Relaxed structures: Cu(001) on Ca-ended CaTiO3(010) (orthorhombic perovskite structure)

The metal film is strained to fit the substrate, and the learned potential PET-MAD placed it. DFT then relaxed the substrate's upper half and the film's two nearest planes, with the rest of the film rigid.

The interface (16 Ca, 36 Cu, 48 O and 16 Ti atoms), relaxed in r2SCAN+rVV10:
116
Lattice="5.3505 5.4347 0 -5.3505 5.4347 0 0 0 32.2911" pbc="T T F"
O 1.167 3.881 5.5
O -3.841 6.599 5.5
O 1.509 6.599 5.5
O 1.167 9.316 5.5
Ti 2.575 2.798 5.876
Ti -5.249 5.515 5.876
Ti 0.101 5.515 5.876
Ti 2.575 8.232 5.876
O -1.208 1.426 6.039
O -1.466 4.143 6.039
O 3.884 4.143 6.039
O -1.208 6.86 6.039
Ca -0.094 2.89 7.539
Ca -2.58 5.608 7.539
Ca 2.77 5.608 7.539
Ca -0.094 8.325 7.539
O 2.238 2.638 7.677
O -4.913 5.356 7.677
O 0.438 5.356 7.677
O 2.238 8.073 7.677
O -1.126 1.592 9.255
O -1.549 4.309 9.255
O 3.802 4.309 9.255
O -1.126 7.027 9.255
Ti -0.014 5.365 9.607
Ti -2.66 8.082 9.607
Ti 2.691 8.082 9.607
Ti -0.014 10.8 9.607
O 1.13 3.892 9.913
O -3.805 6.61 9.913
O 1.546 6.61 9.913
O 1.13 9.327 9.913
Ca 0.046 2.489 11.477
O -2.262 2.82 11.477
Ca -2.721 5.206 11.477
Ca 2.629 5.206 11.477
O -0.414 5.537 11.477
O 4.937 5.537 11.477
Ca 0.046 7.923 11.477
O -2.262 8.255 11.477
O 1.113 3.848 13.105
O -3.79 6.567 13.106
O 1.569 6.569 13.085
O 1.116 9.287 13.091
Ti 0.001 5.445 13.384
Ti -2.666 8.154 13.384
Ti 2.674 8.151 13.4
Ti -0.003 10.863 13.4
O -1.117 1.578 13.7
O -1.551 4.295 13.692
O 3.784 4.303 13.682
O -1.103 7.023 13.665
Ca -0.007 2.945 15.244
O 2.341 2.608 15.287
O -4.974 5.301 15.303
O 0.388 5.393 15.286
Ca -2.667 5.639 15.254
Ca 2.733 5.66 15.288
O 2.264 8.063 15.304
Ca -0.042 8.354 15.284
O -1.1 1.612 16.893
O -1.579 4.335 16.912
O 3.791 4.321 17.002
O -1.081 7.044 17.023
Ti 0.01 5.394 17.207
Ti -2.673 8.123 17.226
Ti 2.688 8.117 17.249
O 1.119 3.851 17.329
Ti 0.021 10.844 17.27
O -3.757 6.551 17.415
O 1.569 6.576 17.512
O 1.105 9.284 17.566
Ca 0.019 2.582 18.841
Ca -2.62 5.196 18.922
Ca 2.734 5.239 18.951
Ca -0.073 7.863 18.984
O -2.241 2.821 19.115
O -0.27 5.352 19.133
O 5.042 5.69 19.137
O -2.513 8.254 19.149
Cu 0.027 0.732 21.13
Cu -1.939 2.74 21.126
Cu 2.008 2.733 21.111
Cu 0.039 4.711 21.099
Cu 3.618 4.527 21.62
Cu -3.538 4.552 21.605
Cu 1.824 6.347 21.583
Cu -1.742 6.359 21.582
Cu 0.07 8.176 21.723
Cu 0.04 2.736 22.779
Cu -1.658 4.473 23.121
Cu 1.738 4.463 23.113
Cu -3.61 6.44 23.113
Cu 3.691 6.43 23.124
Cu 0.042 6.298 23.226
Cu -1.793 8.156 23.231
Cu 1.908 8.163 23.229
Cu 0.044 10.034 23.245
Cu 0.048 0.919 24.933
Cu -1.735 2.731 24.933
Cu 1.831 2.731 24.933
Cu -3.519 4.542 24.933
Cu 0.048 4.542 24.933
Cu 3.615 4.542 24.933
Cu -1.735 6.354 24.933
Cu 1.831 6.354 24.933
Cu 0.048 8.165 24.933
Cu 0.048 2.731 26.714
Cu -1.735 4.542 26.714
Cu 1.831 4.542 26.714
Cu -3.519 6.354 26.714
Cu 0.048 6.354 26.714
Cu 3.615 6.354 26.714
Cu -1.736 8.165 26.714
Cu 1.831 8.165 26.714
Cu 0.048 9.977 26.714

The substrate's slab alone (16 Ca, 48 O and 16 Ti atoms), relaxed in r2SCAN+rVV10:
80
Lattice="5.3505 5.4347 0 -5.3505 5.4347 0 0 0 32.2911" pbc="T T F"
O 1.167 3.881 5.5
O -3.841 6.599 5.5
O 1.509 6.599 5.5
O 1.167 9.316 5.5
Ti 2.575 2.798 5.876
Ti -5.249 5.515 5.876
Ti 0.101 5.515 5.876
Ti 2.575 8.232 5.876
O -1.208 1.426 6.039
O -1.466 4.143 6.039
O 3.884 4.143 6.039
O -1.208 6.86 6.039
Ca -0.094 2.89 7.539
Ca -2.58 5.608 7.539
Ca 2.77 5.608 7.539
Ca -0.094 8.325 7.539
O 2.238 2.638 7.677
O -4.913 5.356 7.677
O 0.438 5.356 7.677
O 2.238 8.073 7.677
O -1.126 1.592 9.255
O -1.549 4.309 9.255
O 3.802 4.309 9.255
O -1.126 7.027 9.255
Ti -0.014 5.365 9.607
Ti -2.66 8.082 9.607
Ti 2.691 8.082 9.607
Ti -0.014 10.8 9.607
O 1.13 3.892 9.913
O -3.805 6.61 9.913
O 1.546 6.61 9.913
O 1.13 9.327 9.913
Ca 0.046 2.489 11.477
O -2.262 2.82 11.477
Ca -2.721 5.206 11.477
Ca 2.629 5.206 11.477
O -0.414 5.537 11.477
O 4.937 5.537 11.477
Ca 0.046 7.923 11.477
O -2.262 8.255 11.477
O 1.117 3.856 13.072
O -3.793 6.573 13.072
O 1.558 6.573 13.072
O 1.117 9.291 13.072
Ti 0.005 0.015 13.393
Ti -2.68 2.733 13.394
Ti 2.67 2.733 13.394
Ti 0.005 5.45 13.393
O -1.118 1.578 13.683
O -1.557 4.295 13.683
O 3.794 4.295 13.683
O -1.118 7.013 13.683
Ca -0.034 2.947 15.249
Ca -2.64 5.664 15.25
Ca 2.71 5.664 15.25
Ca -0.034 8.381 15.249
O 2.278 2.621 15.282
O -4.952 5.338 15.281
O 0.398 5.338 15.281
O 2.278 8.055 15.282
O -1.079 1.634 16.924
O -1.594 4.351 16.924
O 3.757 4.351 16.924
O -1.079 7.069 16.924
Ti 0.002 5.38 17.243
Ti -2.675 8.098 17.243
Ti 2.675 8.098 17.243
Ti 0.002 10.815 17.243
O 1.079 3.821 17.474
O -3.752 6.538 17.474
O 1.599 6.538 17.474
O 1.079 9.256 17.474
Ca -0.084 2.448 18.904
Ca -2.589 5.166 18.904
Ca 2.761 5.166 18.904
Ca -0.084 7.883 18.904
O -2.329 2.85 19.094
O -0.345 5.568 19.094
O 5.005 5.568 19.094
O -2.329 8.285 19.094

The strained film alone (36 Cu atoms), relaxed in r2SCAN+rVV10:
36
Lattice="5.3505 5.4347 0 -5.3505 5.4347 0 0 0 32.2911" pbc="T T F"
Cu 0.18 1.302 21.306
Cu -1.603 3.114 21.306
Cu 1.964 3.114 21.306
Cu -3.387 4.925 21.306
Cu 0.18 4.925 21.306
Cu 3.747 4.925 21.306
Cu -1.603 6.737 21.306
Cu 1.964 6.737 21.306
Cu 0.18 8.548 21.306
Cu 0.181 3.115 23.022
Cu -1.603 4.926 23.022
Cu 1.964 4.926 23.022
Cu -3.386 6.738 23.022
Cu 0.181 6.738 23.022
Cu 3.748 6.738 23.022
Cu -1.603 8.549 23.022
Cu 1.964 8.55 23.022
Cu 0.181 10.361 23.022
Cu 0.181 1.305 24.821
Cu -1.602 3.116 24.821
Cu 1.965 3.116 24.821
Cu -3.386 4.928 24.821
Cu 0.181 4.928 24.821
Cu 3.748 4.928 24.821
Cu -1.602 6.739 24.821
Cu 1.965 6.739 24.821
Cu 0.181 8.551 24.821
Cu 0.181 3.116 26.602
Cu -1.602 4.928 26.602
Cu 1.965 4.928 26.602
Cu -3.386 6.739 26.602
Cu 0.181 6.739 26.602
Cu 3.748 6.739 26.602
Cu -1.602 8.551 26.602
Cu 1.965 8.551 26.602
Cu 0.181 10.363 26.602
